Relaxed structures from a DFT study of the midpoint of the slip by 1/3[1-100] on (0001) in a random hcp Ru0.5Re0.5 alloy

They can include metastable forms and reference structures, such as a clean host or a free molecule. Learned potentials proposed many of the starting structures, and made any amorphous part.

The alloy (36 Re and 36 Ru atoms), relaxed in r2SCAN with the slip held at 50% of its length:
72
Lattice="8.2087 -4.7393 0 0 9.4786 0 -0.6841 -0.3949 13.1104" pbc="T T T"
Re 4.839 -1.964 1.225
Ru 2.082 2.76 1.249
Re 7.547 2.775 1.219
Re 0.626 5.098 1.203
Ru 7.526 -2.001 1.283
Ru 0.676 0.402 1.315
Re 3.357 0.414 1.277
Ru 6.125 0.368 1.312
Re 4.848 2.735 1.253
Ru 6.141 5.123 1.296
Re 3.406 5.17 1.292
Ru 2.079 7.538 1.278
Ru 7.505 -3.569 3.41
Ru 3.44 -1.179 3.389
Re 6.173 -1.179 3.432
Ru 2.043 1.187 3.418
Ru 4.769 1.179 3.415
Re 7.514 1.2 3.367
Re 0.693 3.549 3.39
Re 3.418 3.556 3.356
Ru 6.155 3.564 3.422
Re 2.04 5.928 3.408
Ru 4.809 5.924 3.417
Re 0.692 8.279 3.411
Re 3.401 0.393 5.534
Ru 7.552 -1.982 5.564
Re 4.785 -1.942 5.57
Ru 0.678 0.384 5.578
Re 6.176 0.408 5.619
Ru 2.048 2.766 5.599
Re 4.787 2.784 5.586
Ru 7.534 2.761 5.557
Ru 0.675 5.12 5.561
Re 3.4 5.14 5.569
Re 6.162 5.129 5.603
Ru 2.055 7.515 5.601
Ru 7.535 -3.557 7.743
Re 6.186 -1.19 7.733
Ru 2.047 1.178 7.749
Ru 7.536 1.206 7.741
Ru 3.398 3.546 7.73
Re 4.782 5.905 7.739
Ru 0.675 8.307 7.746
Re 3.42 -1.176 7.785
Re 4.792 1.158 7.768
Ru 0.692 3.549 7.755
Re 6.155 3.543 7.777
Re 2.051 5.928 7.752
Re 7.53 -1.979 9.941
Re 0.692 0.371 9.934
Ru 3.423 0.395 9.916
Ru 6.167 0.394 9.921
Re 2.037 2.761 9.893
Re 4.763 2.758 9.942
Ru 7.535 2.785 9.924
Ru 0.695 5.123 9.907
Ru 3.413 5.127 9.921
Ru 2.046 7.504 9.922
Re 4.793 -1.967 9.971
Re 6.148 5.141 9.951
Ru 4.796 1.135 12.049
Ru 2.06 1.183 12.009
Ru 7.513 1.188 12.006
Re 2.028 5.923 12.041
Ru 7.555 -3.566 12.069
Re 3.405 -1.166 12.08
Ru 6.17 -1.154 12.067
Re 0.734 3.571 12.065
Re 6.157 3.581 12.055
Ru 4.762 5.895 12.053
Re 0.651 8.323 12.132
Re 3.413 3.558 12.161

The alloy (36 Re and 36 Ru atoms), relaxed in r2SCAN with the slip held at 50% of its length:
72
Lattice="8.2087 -4.7393 0 0 9.4786 0 0 -0.7899 13.1151" pbc="T T T"
Ru 6.85 -3.933 1.094
Ru 2.721 -1.59 1.077
Re 5.471 -1.558 1.084
Ru 1.362 0.791 1.097
Ru 6.837 0.759 1.096
Ru 0.022 3.144 1.071
Re 5.486 3.113 1.103
Ru 2.721 3.154 1.066
Re 1.342 5.559 1.131
Re 4.082 0.791 1.19
Re 4.135 5.513 1.174
Re 0.015 7.936 1.175
Ru 4.107 -1.573 3.392
Re 6.865 -1.586 3.402
Ru 0.007 0.764 3.428
Ru 2.716 0.798 3.449
Ru 5.455 0.813 3.448
Re 8.174 0.788 3.399
Re 1.367 3.156 3.415
Re 4.095 3.175 3.355
Re 2.745 5.539 3.443
Re 1.37 7.867 3.439
Ru 6.819 3.165 3.479
Ru 5.533 5.534 3.455
Re 5.467 -2.333 5.532
Re 4.1 -0.014 5.507
Re 4.089 4.745 5.543
Ru 1.365 -0.018 5.586
Re 6.854 0.007 5.56
Ru 0.017 2.366 5.555
Ru 2.739 2.378 5.565
Re 5.459 2.386 5.567
Ru 1.366 4.725 5.555
Re 6.837 4.731 5.557
Ru 0.005 7.115 5.58
Ru 2.746 7.126 5.584
Re 6.875 -1.581 7.739
Ru 0.008 0.783 7.726
Ru 2.735 0.78 7.717
Ru 1.379 3.164 7.74
Ru 4.086 3.16 7.742
Ru -0.001 5.54 7.718
Ru 1.361 7.906 7.731
Re 4.107 -1.57 7.783
Re 5.476 0.76 7.776
Re 6.837 3.147 7.77
Re 2.732 5.528 7.759
Re 5.466 5.52 7.755
Re 5.479 -2.363 9.933
Re 1.382 -0.016 9.912
Ru 4.09 0.009 9.916
Ru 6.862 0.011 9.882
Re 0.013 2.367 9.921
Re 2.721 2.355 9.868
Re 5.455 2.355 9.915
Ru 1.358 4.744 9.935
Ru 4.092 4.735 9.907
Re 6.83 4.74 9.895
Ru 0.017 7.108 9.941
Ru 2.732 7.108 9.892
Re 4.107 -1.559 12.091
Ru 6.847 -1.554 12.076
Ru 5.476 0.746 12.077
Ru 0.012 0.777 12.084
Ru 2.741 0.778 12.097
Ru 8.194 0.793 12.101
Re 1.377 3.173 12.081
Re 4.101 3.168 12.13
Re 6.838 3.188 12.086
Re 2.739 5.507 12.087
Ru 5.459 5.519 12.085
Re 1.353 7.933 12.107

The alloy (36 Re and 36 Ru atoms), relaxed in r2SCAN with the slip held at 50% of its length:
72
Lattice="8.2087 -4.7393 0 0 9.4786 0 0.6841 -0.3949 13.1082" pbc="T T T"
Re 5.479 -1.564 1.106
Ru 8.216 -1.592 1.126
Ru 1.367 0.786 1.139
Ru 6.837 0.793 1.125
Re 5.472 3.146 1.114
Ru 2.733 3.157 1.129
Ru 6.836 5.53 1.113
Re 4.087 0.807 1.185
Re 8.242 3.149 1.153
Re 1.379 5.522 1.173
Re 4.085 5.532 1.18
Ru 2.727 7.895 1.16
Ru 5.515 -3.154 3.233
Ru 8.199 -3.175 3.243
Re 6.86 -0.791 3.245
Ru 6.828 3.96 3.225
Re 1.373 -0.771 3.296
Ru 4.144 -0.798 3.262
Ru 2.703 1.574 3.286
Ru 5.487 1.551 3.278
Re 8.171 1.627 3.313
Re 1.35 3.931 3.279
Re 4.066 3.939 3.259
Re 2.765 6.33 3.364
Re 7.529 -4.342 5.548
Re 6.113 -1.92 5.542
Re 4.733 0.407 5.541
Re 6.162 2.766 5.543
Re 4.817 5.124 5.519
Ru 2.069 0.359 5.626
Re 7.587 0.378 5.59
Ru 0.705 2.751 5.599
Ru 3.416 2.771 5.617
Ru 2.023 5.13 5.594
Ru 0.689 7.533 5.634
Ru 3.409 -1.961 5.654
Re 4.796 -1.169 7.75
Re 7.547 -1.205 7.701
Re 6.161 1.15 7.708
Ru 0.69 1.169 7.72
Ru 3.418 1.193 7.744
Re 7.503 3.54 7.717
Ru 2.066 3.562 7.744
Ru 4.78 3.558 7.7
Ru 0.686 5.935 7.737
Re 3.429 5.92 7.718
Re 6.154 5.915 7.687
Ru 2.04 -1.17 7.763
Re 6.161 -1.962 9.949
Re 2.056 0.378 9.881
Ru 4.783 0.398 9.92
Ru 7.539 0.401 9.865
Re 6.136 2.747 9.926
Re 0.696 2.76 9.899
Re 3.411 2.761 9.861
Ru 2.048 5.131 9.914
Ru 4.786 5.135 9.903
Re 7.508 5.137 9.895
Ru 0.696 7.507 9.914
Ru 3.421 7.499 9.878
Re 7.526 3.575 12.036
Re 3.418 5.914 12.033
Re 2.044 -1.16 12.097
Re 4.785 -1.163 12.061
Ru 7.539 -1.154 12.062
Ru 6.16 1.15 12.063
Ru 0.694 1.166 12.083
Ru 3.416 1.171 12.083
Re 2.053 3.561 12.091
Re 4.78 3.57 12.091
Ru 0.673 5.923 12.086
Ru 6.157 5.917 12.054

The alloy (36 Re and 36 Ru atoms), relaxed in r2SCAN with the slip held at 50% of its length:
72
Lattice="8.2087 -4.7393 0 0 9.4786 0 -0.6841 0.3949 13.1116" pbc="T T T"
Ru 6.837 -3.945 1.123
Ru 2.729 -1.575 1.117
Re 5.484 -1.561 1.081
Ru 1.368 0.787 1.127
Re 4.093 0.796 1.141
Ru 6.838 0.79 1.124
Ru -0.005 3.138 1.137
Ru 2.734 3.149 1.107
Re 5.483 3.15 1.103
Re 1.367 5.523 1.092
Re 4.093 5.532 1.124
Re 0.021 7.896 1.132
Ru 5.494 -3.158 3.309
Ru 4.113 -0.783 3.269
Re 6.861 -0.775 3.311
Ru -0.005 1.564 3.296
Ru 2.735 1.561 3.283
Ru 5.451 1.57 3.296
Re 1.37 3.947 3.296
Re 4.11 3.951 3.277
Ru 6.825 3.971 3.283
Re -0.018 6.327 3.332
Re 2.732 6.323 3.313
Re 1.375 8.681 3.321
Re 5.459 -1.54 5.41
Ru 1.357 0.793 5.415
Re 4.087 0.78 5.39
Ru 2.728 3.139 5.399
Ru 0.024 3.169 5.438
Ru 1.378 5.499 5.429
Re 4.105 5.488 5.393
Ru -0.028 7.933 5.411
Re 6.863 -3.938 5.473
Ru 2.751 -1.588 5.477
Re 6.849 0.818 5.484
Re 5.471 3.183 5.455
Ru 0.71 -0.401 7.73
Re 6.2 -0.389 7.736
Ru 2.063 1.97 7.736
Ru 3.431 4.313 7.715
Re 4.741 6.705 7.664
Ru 7.513 -2.746 7.775
Re 3.441 -0.388 7.788
Re 4.784 1.936 7.756
Ru 7.539 1.991 7.762
Ru 0.665 4.348 7.781
Re 6.177 4.349 7.786
Re 2.006 6.71 7.758
Re 0.687 1.166 9.847
Re 2.042 3.552 9.822
Ru 2.059 -1.185 9.865
Re 4.799 -1.176 9.906
Re 7.534 -1.194 9.911
Ru 3.419 1.199 9.896
Ru 6.159 1.177 9.872
Re 4.775 3.542 9.884
Ru 7.549 3.566 9.918
Ru 0.674 5.918 9.916
Ru 3.41 5.922 9.868
Re 6.135 5.927 9.876
Ru 2.044 1.965 12.045
Re 6.162 4.378 12.046
Re 2.053 6.692 12.036
Ru 7.54 -2.789 12.067
Re 0.673 -0.364 12.093
Re 3.428 -0.371 12.065
Ru 6.167 -0.369 12.062
Ru 4.79 1.941 12.057
Ru 7.497 1.985 12.062
Re 0.688 4.34 12.094
Re 3.413 4.352 12.101
Ru 4.788 6.709 12.061

The alloy (36 Re and 36 Ru atoms), relaxed in r2SCAN with the slip held at 50% of its length:
72
Lattice="8.2087 -4.7393 0 0 9.4786 0 0 0.7899 13.1068" pbc="T T T"
Re 5.485 -1.564 1.096
Ru 8.206 -1.611 1.108
Ru 1.366 0.798 1.115
Re 4.088 0.804 1.141
Ru 6.836 0.791 1.103
Ru 2.737 3.145 1.112
Re 5.479 3.143 1.103
Re 1.365 5.522 1.097
Ru 6.838 5.531 1.109
Re 0.021 7.893 1.134
Ru 2.73 7.91 1.107
Re 4.1 5.536 1.151
Ru 8.203 -3.183 3.285
Ru 4.115 -0.78 3.256
Re 6.863 -0.783 3.29
Ru 2.736 1.561 3.303
Ru 5.46 1.573 3.283
Re 8.187 1.593 3.284
Re 1.369 3.936 3.271
Re 4.099 3.948 3.255
Ru 6.828 3.973 3.28
Re 2.73 6.33 3.296
Ru 5.497 6.326 3.291
Re 1.372 8.685 3.278
Re 5.464 -1.539 5.44
Ru 1.364 0.764 5.447
Re 4.108 0.789 5.439
Ru 0.004 3.16 5.444
Ru 2.733 3.157 5.449
Re 5.479 3.187 5.446
Ru 1.371 5.506 5.428
Re 6.834 0.794 5.504
Ru 8.196 3.164 5.457
Re 4.1 5.531 5.461
Re 6.846 5.53 5.467
Ru 2.754 7.909 5.481
Ru 2.735 1.564 7.546
Re 6.894 -0.831 7.619
Ru 0.022 1.589 7.554
Re 5.469 1.592 7.631
Ru 4.077 3.937 7.554
Ru 1.393 3.963 7.551
Ru 0.011 6.328 7.556
Re 2.693 6.345 7.608
Re 5.467 6.324 7.597
Ru 1.368 8.697 7.572
Re 4.076 -0.807 7.689
Re 6.856 3.915 7.683
Re 6.836 -3.164 9.854
Ru 2.687 -0.759 9.93
Re 5.478 -0.784 9.935
Ru 6.87 1.547 9.857
Re 1.4 1.56 9.871
Ru 4.093 1.573 9.909
Re 2.703 3.936 9.856
Re 0.031 3.959 9.928
Re 5.441 3.951 9.907
Ru 1.36 6.329 9.946
Ru 4.088 6.3 9.898
Ru 0.044 8.705 9.96
Ru 5.475 -2.375 12.039
Re 4.115 0.025 12.022
Ru 0.012 2.341 12.024
Ru 2.736 2.346 12.044
Ru 5.471 2.341 12.037
Re 4.095 4.756 12.05
Re 6.826 4.771 12.012
Re 2.744 7.096 12.025
Re 1.352 0.032 12.085
Ru 6.853 0.027 12.056
Ru 8.186 2.372 12.056
Re 1.38 4.738 12.055

The alloy (36 Re and 36 Ru atoms), relaxed in r2SCAN with the slip held at 50% of its length:
72
Lattice="8.2087 -4.7393 0 0 9.4786 0 0.6841 0.3949 13.1122" pbc="T T T"
Ru 8.21 -1.605 1.096
Re 5.483 -1.544 1.089
Ru 1.364 0.785 1.103
Re 4.096 0.801 1.108
Ru 6.839 0.794 1.103
Ru 2.729 3.171 1.073
Re 5.476 3.163 1.085
Re 8.227 3.155 1.084
Re 1.372 5.506 1.071
Re 4.091 5.53 1.086
Ru 6.854 5.52 1.102
Ru 2.719 7.882 1.088
Ru 8.208 -3.176 3.262
Ru 4.104 -0.787 3.254
Re 6.871 -0.782 3.278
Ru 2.728 1.574 3.273
Ru 5.459 1.574 3.276
Re 8.195 1.595 3.286
Re 1.37 3.939 3.25
Re 4.091 3.945 3.252
Ru 6.832 3.971 3.274
Re 2.731 6.322 3.31
Ru 5.494 6.314 3.269
Re 1.378 8.69 3.26
Re 5.472 -1.551 5.397
Re 4.092 0.786 5.387
Re 5.473 3.182 5.436
Ru 8.21 3.169 5.428
Ru 1.359 5.505 5.43
Re 4.097 5.527 5.41
Re 6.852 5.534 5.43
Ru 8.23 -1.586 5.453
Ru 1.36 0.778 5.454
Re 6.852 0.794 5.452
Ru 2.725 3.161 5.467
Ru 2.741 7.916 5.479
Ru 8.205 -3.151 7.636
Re 4.128 -0.793 7.649
Re 6.873 -0.796 7.617
Ru 2.74 1.584 7.599
Ru 8.2 1.598 7.604
Ru 1.385 3.945 7.627
Ru 4.092 3.934 7.597
Re 6.834 3.943 7.638
Re 2.723 6.318 7.614
Re 5.471 6.306 7.65
Ru 1.36 8.698 7.588
Re 5.468 1.553 7.662
Re 1.383 0.767 9.719
Ru 4.084 0.776 9.727
Ru 6.866 0.803 9.729
Ru 4.081 5.527 9.704
Ru 1.336 5.553 9.74
Ru 2.741 7.902 9.709
Re 5.483 -1.565 9.844
Re 8.225 -1.559 9.797
Re 2.724 3.131 9.774
Re 5.461 3.139 9.803
Ru 8.257 3.155 9.752
Re 6.812 5.524 9.778
Re 2.056 4.364 12.049
Re 7.542 4.362 12.019
Re 3.405 6.702 11.981
Ru 6.155 -2.773 12.132
Re 2.05 -0.359 12.084
Re 4.79 -0.363 12.077
Ru 7.509 -0.364 12.075
Ru 0.685 1.946 12.054
Ru 6.159 1.92 12.086
Ru 3.424 1.952 12.094
Re 4.814 4.366 12.064
Ru 0.655 6.717 12.094

The alloy (36 Re and 36 Ru atoms), relaxed in r2SCAN with the slip held at 50% of its length:
72
Lattice="8.2087 -4.7393 0 0 9.4785 0 -0.6841 -0.3949 13.1108" pbc="T T T"
Re 4.827 -1.954 1.211
Ru 7.541 2.767 1.244
Re 6.184 5.113 1.242
Ru 7.522 -1.992 1.314
Re 0.689 0.402 1.295
Re 3.387 0.41 1.26
Re 6.152 0.403 1.257
Ru 2.047 2.76 1.286
Ru 4.754 2.79 1.29
Ru 0.674 5.126 1.288
Ru 3.424 5.128 1.26
Re 2.054 7.465 1.253
Ru 7.534 -3.559 3.424
Ru 3.433 -1.192 3.386
Ru 6.161 -1.176 3.423
Ru 2.052 1.184 3.419
Re 4.785 1.156 3.382
Ru 7.522 1.212 3.42
Re 0.678 3.538 3.383
Re 3.404 3.556 3.385
Re 6.15 3.55 3.366
Re 2.054 5.926 3.404
Re 4.805 5.937 3.369
Ru 0.673 8.293 3.41
Re 4.785 -1.975 5.582
Re 7.542 -1.976 5.62
Ru 0.695 0.392 5.568
Re 3.407 0.4 5.572
Re 6.177 0.429 5.561
Ru 2.06 2.75 5.602
Re 4.775 2.795 5.628
Ru 7.517 2.766 5.577
Ru 0.668 5.124 5.557
Ru 3.41 5.126 5.575
Re 6.149 5.131 5.58
Ru 2.053 7.51 5.581
Re 6.187 -1.174 7.707
Ru 2.053 1.165 7.747
Ru 0.697 3.556 7.746
Ru 6.152 3.552 7.745
Re 2.051 5.925 7.683
Re 0.67 8.313 7.735
Ru 7.516 -3.563 7.769
Re 3.416 -1.15 7.778
Ru 4.784 1.189 7.754
Re 7.551 1.178 7.776
Ru 3.419 3.555 7.777
Re 4.794 5.913 7.757
Re 7.523 -1.985 9.923
Ru 0.678 0.405 9.937
Ru 3.424 0.413 9.926
Re 2.063 2.751 9.932
Ru 4.794 2.757 9.921
Ru 7.541 2.766 9.925
Ru 3.394 5.149 9.896
Ru 6.164 5.145 9.918
Re 2.033 7.488 9.927
Re 4.781 -1.999 9.959
Re 6.147 0.404 9.961
Re 0.676 5.134 9.962
Re 3.403 -1.155 12.036
Ru 2.022 1.192 12.047
Re 7.514 1.182 12.049
Ru 6.162 3.546 12.016
Ru 3.453 3.565 12.029
Re 4.775 5.86 12.036
Re 7.515 -3.532 12.091
Ru 6.167 -1.181 12.082
Ru 4.775 1.178 12.102
Re 0.717 3.537 12.136
Ru 2.067 5.913 12.057
Re 0.687 8.307 12.088

The alloy (36 Re and 36 Ru atoms), relaxed in r2SCAN with the slip held at 50% of its length:
72
Lattice="8.2087 -4.7393 0 0 9.4785 0 0 -0.7899 13.1088" pbc="T T T"
Re 6.866 -3.969 1.116
Re 2.692 -1.601 1.108
Re 5.509 -1.581 1.149
Re 6.864 0.831 1.116
Ru 0.007 3.146 1.1
Ru 2.737 3.144 1.063
Ru 5.478 3.118 1.113
Ru 1.355 5.535 1.1
Ru 4.083 5.55 1.123
Ru 0.004 7.906 1.07
Re 1.38 0.827 1.165
Re 4.071 0.773 1.16
Ru 4.107 -1.582 3.409
Re 5.471 0.769 3.401
Re 1.378 3.164 3.374
Re 4.075 3.161 3.389
Re 6.876 3.168 3.382
Re 2.702 5.502 3.437
Re 5.502 5.538 3.394
Ru 1.356 7.894 3.445
Ru 6.857 -1.58 3.467
Ru 0.019 0.767 3.47
Ru 2.702 0.807 3.479
Ru 8.204 0.817 3.457
Re 5.465 -2.377 5.544
Re 4.113 0.001 5.537
Re 6.86 0.019 5.544
Ru 4.095 4.741 5.526
Ru 1.371 -0.013 5.587
Re 0.016 2.368 5.565
Ru 2.75 2.365 5.57
Re 5.462 2.414 5.574
Ru 8.19 2.371 5.552
Ru 1.357 4.733 5.569
Re 6.822 4.739 5.576
Ru 2.739 7.111 5.586
Ru 8.194 -3.963 7.747
Re 6.869 -1.565 7.731
Ru 2.749 0.775 7.715
Ru 5.455 0.801 7.729
Ru 1.387 3.156 7.74
Ru 4.105 3.159 7.749
Ru 6.828 3.156 7.73
Re 2.743 5.525 7.689
Re 1.356 7.913 7.735
Re 4.106 -1.542 7.787
Re 0.017 5.53 7.773
Re 5.481 5.514 7.781
Re 5.471 -2.399 9.912
Re 8.207 -2.383 9.86
Ru 1.372 0.017 9.91
Ru 4.102 0.018 9.91
Re 6.822 0.016 9.92
Re 2.755 2.349 9.924
Ru 5.466 2.371 9.924
Re 1.366 4.742 9.908
Ru 4.087 4.739 9.905
Ru 6.85 4.74 9.921
Ru 0.005 7.121 9.906
Re 2.717 7.096 9.919
Re 8.189 -3.939 12.092
Re 4.101 -1.568 12.104
Ru 6.851 -1.567 12.093
Ru 2.727 0.778 12.084
Ru 5.466 0.787 12.097
Ru 6.835 3.14 12.068
Re 1.373 3.151 12.115
Ru 4.117 3.161 12.07
Re 0.007 5.511 12.074
Ru 2.747 5.52 12.09
Re 5.469 5.516 12.096
Re 1.375 7.921 12.074

The alloy (36 Re and 36 Ru atoms), relaxed in r2SCAN with the slip held at 50% of its length:
72
Lattice="8.2087 -4.7393 0 0 9.4785 0 0.6841 -0.3949 13.1153" pbc="T T T"
Re 5.479 -1.578 1.137
Ru 8.217 -1.588 1.115
Re 6.833 0.798 1.138
Ru 2.754 3.153 1.109
Ru 5.473 3.172 1.144
Ru 8.199 3.156 1.127
Ru 1.36 5.534 1.131
Re 6.855 5.51 1.119
Re 2.723 7.89 1.134
Re 1.377 0.788 1.176
Re 4.098 0.789 1.178
Ru 4.096 5.534 1.159
Re 5.501 -3.147 3.246
Ru 8.198 -3.149 3.235
Ru 8.223 1.591 3.239
Re 1.364 3.923 3.215
Ru 4.128 -0.824 3.267
Ru 6.893 -0.795 3.263
Ru 2.712 1.596 3.286
Re 5.432 1.581 3.307
Re 4.063 3.947 3.286
Re 6.844 3.938 3.291
Re 2.732 6.339 3.345
Ru 1.367 8.685 3.251
Re 7.522 0.436 5.507
Re 7.511 -4.315 5.577
Re 6.135 -1.965 5.551
Ru 2.047 0.392 5.589
Re 4.748 0.376 5.594
Ru 3.452 2.742 5.631
Re 0.733 2.767 5.591
Re 6.173 2.777 5.635
Ru 2.03 5.129 5.577
Ru 4.816 5.106 5.579
Ru 0.661 7.528 5.589
Ru 3.413 7.499 5.625
Re 6.163 -3.553 7.743
Re 7.558 -1.169 7.662
Ru 0.664 1.176 7.728
Ru 3.415 1.172 7.732
Ru 6.15 1.18 7.727
Ru 2.074 3.551 7.742
Ru 4.792 3.564 7.749
Ru 7.511 3.559 7.727
Re 0.703 5.909 7.709
Re 3.434 5.921 7.661
Re 2.039 8.299 7.714
Re 4.786 -1.147 7.764
Ru 7.531 -4.34 9.912
Re 6.157 -1.997 9.931
Ru 2.05 0.402 9.899
Ru 4.792 0.416 9.905
Re 7.503 0.414 9.939
Re 3.442 2.745 9.899
Re 0.686 2.759 9.865
Ru 6.158 2.762 9.89
Re 2.048 5.142 9.909
Ru 4.772 5.137 9.9
Ru 0.681 7.5 9.886
Re 3.4 7.488 9.937
Re 4.785 -1.168 12.031
Re 0.683 1.199 12.036
Re 0.687 5.911 12.046
Re 2.032 -1.169 12.056
Ru 7.544 -1.173 12.067
Ru 3.415 1.17 12.078
Ru 6.143 1.191 12.105
Re 2.07 3.54 12.119
Ru 7.518 3.536 12.071
Ru 4.798 3.555 12.072
Ru 3.433 5.912 12.089
Re 6.148 5.908 12.057

The alloy (36 Re and 36 Ru atoms), relaxed in r2SCAN with the slip held at 50% of its length:
72
Lattice="8.2087 -4.7393 0 0 9.4785 0 -0.6841 0.3949 13.1093" pbc="T T T"
Re 5.484 -1.579 1.103
Re 4.097 0.793 1.127
Re 6.84 0.799 1.114
Ru 0.003 3.158 1.129
Ru 2.755 3.154 1.106
Ru 5.464 3.179 1.113
Ru 1.361 5.531 1.118
Ru 4.097 5.525 1.128
Re 6.858 5.513 1.124
Ru -0.013 7.9 1.124
Re 2.721 7.879 1.097
Re 1.379 0.785 1.156
Re 5.485 -3.148 3.295
Ru 4.105 -0.791 3.268
Ru 6.844 -0.797 3.328
Ru 0.018 1.58 3.3
Ru 2.733 1.589 3.299
Re 5.465 1.566 3.3
Re 1.37 3.935 3.275
Re 6.824 3.931 3.33
Re 4.1 3.953 3.3
Ru 0.001 6.336 3.257
Re 2.739 6.319 3.333
Ru 1.358 8.689 3.267
Ru 1.378 0.798 5.419
Re 4.105 0.791 5.439
Re 6.892 0.838 5.373
Ru 2.725 3.157 5.421
Ru 1.331 5.522 5.393
Ru 4.092 5.509 5.439
Re 6.831 5.531 5.445
Ru 0.009 7.903 5.405
Ru 2.718 7.904 5.399
Re 5.447 -1.598 5.456
Re 0.018 3.159 5.506
Re 5.484 3.175 5.525
Re 6.143 -0.335 7.648
Re 2.063 6.679 7.634
Re 0.665 -0.353 7.739
Ru 2.067 1.951 7.732
Ru 7.505 -2.771 7.781
Re 3.421 -0.367 7.751
Ru 4.793 1.982 7.792
Re 7.56 1.987 7.763
Ru 0.707 4.342 7.778
Ru 3.413 4.334 7.769
Ru 6.158 4.349 7.78
Re 4.796 6.662 7.776
Re 7.52 -1.185 9.841
Ru 6.17 -3.547 9.938
Re 4.8 -1.211 9.873
Ru 0.682 1.199 9.884
Ru 3.419 1.19 9.886
Re 6.135 1.184 9.899
Re 2.068 3.546 9.877
Ru 4.778 3.56 9.903
Ru 7.531 3.55 9.878
Re 0.679 5.934 9.88
Ru 3.406 5.931 9.878
Re 2.033 8.277 9.886
Re 7.528 -2.749 12.048
Re 0.676 -0.38 12.043
Re 3.421 -0.382 12.032
Ru 2.047 1.966 12.048
Re 7.527 1.962 12.04
Ru 3.418 4.348 12.047
Ru 6.179 -0.388 12.074
Ru 4.776 1.977 12.072
Re 0.696 4.327 12.114
Ru 6.155 4.333 12.058
Ru 2.058 6.7 12.081
Re 4.775 6.698 12.068

The alloy (36 Re and 36 Ru atoms), relaxed in r2SCAN with the slip held at 50% of its length:
72
Lattice="8.2087 -4.7393 0 0 9.4785 0 0 0.7899 13.109" pbc="T T T"
Re 5.482 -1.571 1.117
Re 1.377 0.782 1.129
Re 4.096 0.789 1.131
Re 6.848 0.797 1.116
Ru 0.008 3.157 1.128
Ru 2.752 3.159 1.082
Ru 5.466 3.183 1.097
Ru 8.199 3.155 1.096
Ru 1.363 5.529 1.105
Ru 4.087 5.532 1.117
Re 6.86 5.512 1.131
Re 2.717 7.872 1.116
Re 5.465 1.569 3.241
Re 5.483 6.337 3.248
Ru 4.104 -0.797 3.261
Ru 6.856 -0.788 3.301
Ru 0.017 1.58 3.281
Ru 2.724 1.585 3.296
Re 1.375 3.931 3.26
Re 4.091 3.946 3.273
Re 6.838 3.936 3.286
Ru -0.001 6.341 3.268
Re 2.736 6.317 3.315
Ru 1.353 8.685 3.276
Ru 1.382 0.784 5.443
Re 4.088 0.791 5.448
Re 6.856 0.826 5.422
Ru 1.34 5.524 5.435
Re 5.482 -1.58 5.468
Ru 2.74 3.147 5.466
Re 0.012 3.157 5.511
Re 5.457 3.185 5.504
Ru 8.207 3.159 5.462
Ru 4.109 5.534 5.462
Re 6.832 5.525 5.457
Ru 2.734 7.896 5.454
Re 2.757 6.308 7.543
Ru 8.206 -3.201 7.588
Re 4.091 -0.759 7.61
Re 6.872 -0.756 7.591
Ru 2.742 1.513 7.584
Ru 5.463 1.548 7.551
Ru 1.395 4.002 7.592
Ru 4.117 3.994 7.619
Ru 6.81 3.964 7.58
Re 0 6.313 7.642
Re 5.489 6.3 7.649
Re 1.35 8.713 7.586
Ru 6.859 -3.158 9.933
Re 2.719 -0.804 9.902
Re 5.484 -0.843 9.905
Ru 1.344 1.635 9.92
Ru 4.113 1.616 9.915
Re 6.784 1.62 9.914
Re 0.007 3.946 9.876
Re 2.761 3.909 9.908
Ru 5.475 3.932 9.923
Ru 8.197 3.914 9.891
Re 1.398 6.337 9.88
Ru 4.082 6.325 9.925
Re 8.198 -2.348 12.022
Re 1.362 0.015 12.023
Re 4.104 0.012 11.983
Ru 6.857 0.009 12.032
Ru 4.094 4.741 12.031
Ru 6.847 4.73 12.049
Re 0.007 7.083 12.012
Re 5.474 -2.384 12.055
Ru 2.73 2.355 12.057
Ru 5.469 2.372 12.064
Re 1.377 4.721 12.077
Ru 2.738 7.106 12.064

The alloy (36 Re and 36 Ru atoms), relaxed in r2SCAN with the slip held at 50% of its length:
72
Lattice="8.2087 -4.7393 0 0 9.4785 0 0.6841 0.3949 13.1059" pbc="T T T"
Re 5.487 -1.571 1.05
Ru 8.21 -1.575 1.095
Re 1.379 0.77 1.092
Re 4.107 0.787 1.102
Re 6.852 0.787 1.1
Ru 2.752 3.155 1.107
Ru 5.468 3.18 1.108
Ru 8.195 3.16 1.097
Ru 1.358 5.529 1.08
Ru 4.083 5.539 1.099
Re 6.86 5.528 1.111
Re 2.712 7.869 1.079
Re 1.375 3.934 3.236
Re 4.094 3.95 3.243
Ru 8.227 -3.156 3.258
Ru 4.101 -0.801 3.251
Ru 6.859 -0.794 3.303
Ru 2.72 1.574 3.28
Re 5.468 1.566 3.255
Ru 8.215 1.6 3.268
Re 6.843 3.943 3.288
Re 2.727 6.323 3.318
Re 5.475 6.332 3.265
Ru 1.355 8.691 3.272
Re 5.476 -1.573 5.404
Ru 1.374 0.786 5.433
Re 4.089 0.789 5.42
Re 6.868 0.82 5.41
Ru 1.355 5.515 5.424
Ru 4.094 5.53 5.442
Re 6.829 5.527 5.444
Ru 2.741 7.905 5.449
Re 8.225 -1.578 5.467
Ru 2.736 3.15 5.466
Re 5.459 3.185 5.476
Ru 8.202 3.155 5.455
Ru 8.196 -3.172 7.602
Re 4.125 -0.756 7.637
Re 6.868 -0.777 7.627
Ru 2.741 1.572 7.599
Ru 5.468 1.571 7.614
Re 8.224 1.573 7.645
Ru 6.829 3.943 7.621
Ru 1.375 3.966 7.618
Ru 4.092 3.954 7.614
Re 2.732 6.318 7.604
Re 5.484 6.322 7.64
Re 1.366 8.685 7.601
Re 8.194 -1.616 9.712
Ru 1.4 0.806 9.702
Ru 4.104 0.834 9.713
Ru 5.449 3.158 9.729
Ru 8.192 3.178 9.749
Ru 4.098 5.522 9.709
Re 6.815 0.848 9.785
Re 2.738 3.113 9.757
Re 1.371 5.529 9.834
Ru 6.888 5.523 9.764
Re 2.733 7.89 9.764
Re 5.447 -1.621 9.859
Re 2.021 -0.392 12.028
Ru 7.538 -0.392 12.023
Re 4.755 -0.347 12.036
Re 0.7 1.998 12.005
Re 6.16 -2.819 12.091
Ru 3.417 1.961 12.088
Ru 6.172 1.989 12.109
Re 2.09 4.307 12.103
Ru 4.797 4.33 12.051
Ru 7.526 4.336 12.108
Re 0.661 6.741 12.057
Ru 3.421 6.7 12.054
